Relaxed crystal structures

Y3Mn2N5 (Immm), relaxed in r2SCAN:
{"group": "Immm", "cell": {"a": 3.27, "b": 3.791, "c": 20.147}, "sites": [["Y", "2c", 0.5, 0.5, 0], ["Y", "4i", 0, 0, 0.3109], ["Mn", "4i", 0, 0, 0.0973], ["N", "2a", 0, 0, 0], ["N", "4j", 0, 0.5, 0.0975], ["N", "4i", 0, 0, 0.1955]]}

Ca2YFe2N5 (Immm), relaxed in r2SCAN:
{"group": "Immm", "cell": {"a": 3.39, "b": 3.684, "c": 20.098}, "sites": [["Y", "2c", 0.5, 0.5, 0], ["Ca", "4i", 0, 0, 0.3109], ["Fe", "4i", 0, 0, 0.0996], ["N", "2a", 0, 0, 0], ["N", "4j", 0, 0.5, 0.0923], ["N", "4i", 0, 0, 0.189]]}

Y3FeCrN5 (Imm2), relaxed in r2SCAN:
{"group": "Imm2", "cell": {"a": 3.322, "b": 3.73, "c": 20.053}, "sites": [["Y", "2a", 0, 0, 0.499], ["Y", "2a", 0, 0, 0.3167], ["Y", "2a", 0, 0, 0.6944], ["Cr", "2a", 0, 0, 0.0987], ["Fe", "2a", 0, 0, 0.9068], ["N", "2a", 0, 0, 0.0006], ["N", "2b", 0, 0.5, 0.0999], ["N", "2b", 0, 0.5, 0.9067], ["N", "2a", 0, 0, 0.2004], ["N", "2a", 0, 0, 0.8098]]}

YB3O6 (C2), no spin, relaxed in r2SCAN:
{"group": "C2", "cell": {"a": 6.21, "b": 5.924, "c": 6.596, "beta": 102.5}, "sites": [["Y", "2b", 0, 0.65, 0.5], ["B", "2a", 0, -0.1452, 0], ["B", "4c", 0.7252, 0.0286, 0.1937], ["O", "4c", 0.8224, -0.0049, 0.0344], ["O", "4c", 0.5805, 0.211, 0.1845], ["O", "4c", 0.7453, 0.9098, 0.3766]]}

Y3Co2B2N3 (I4/mmm), relaxed in r2SCAN:
{"group": "I4/mmm", "cell": {"a": 3.362, "c": 29.955}, "sites": [["Y", "2b", 0, 0, 0.5], ["Y", "4e", 0, 0, 0.3339], ["Co", "4d", 0, 0.5, 0.25], ["B", "4e", 0, 0, 0.2115], ["N", "4e", 0, 0, 0.1607], ["N", "2a", 0, 0, 0]]}

Y3Ni2BC4 (I4mm), no spin, relaxed in r2SCAN:
{"group": "I4mm", "cell": {"a": 3.584, "c": 19.958}, "sites": [["Y", "2a", 0, 0, 0], ["Y", "2a", 0, 0, 0.3788], ["Y", "2a", 0, 0, 0.6237], ["Ni", "4b", 0, 0.5, 0.2547], ["B", "2a", 0, 0, 0.199], ["C", "2a", 0, 0, 0.1254], ["C", "2a", 0, 0, 0.4985], ["C", "2a", 0, 0, 0.8028], ["C", "2a", 0, 0, 0.8717]]}
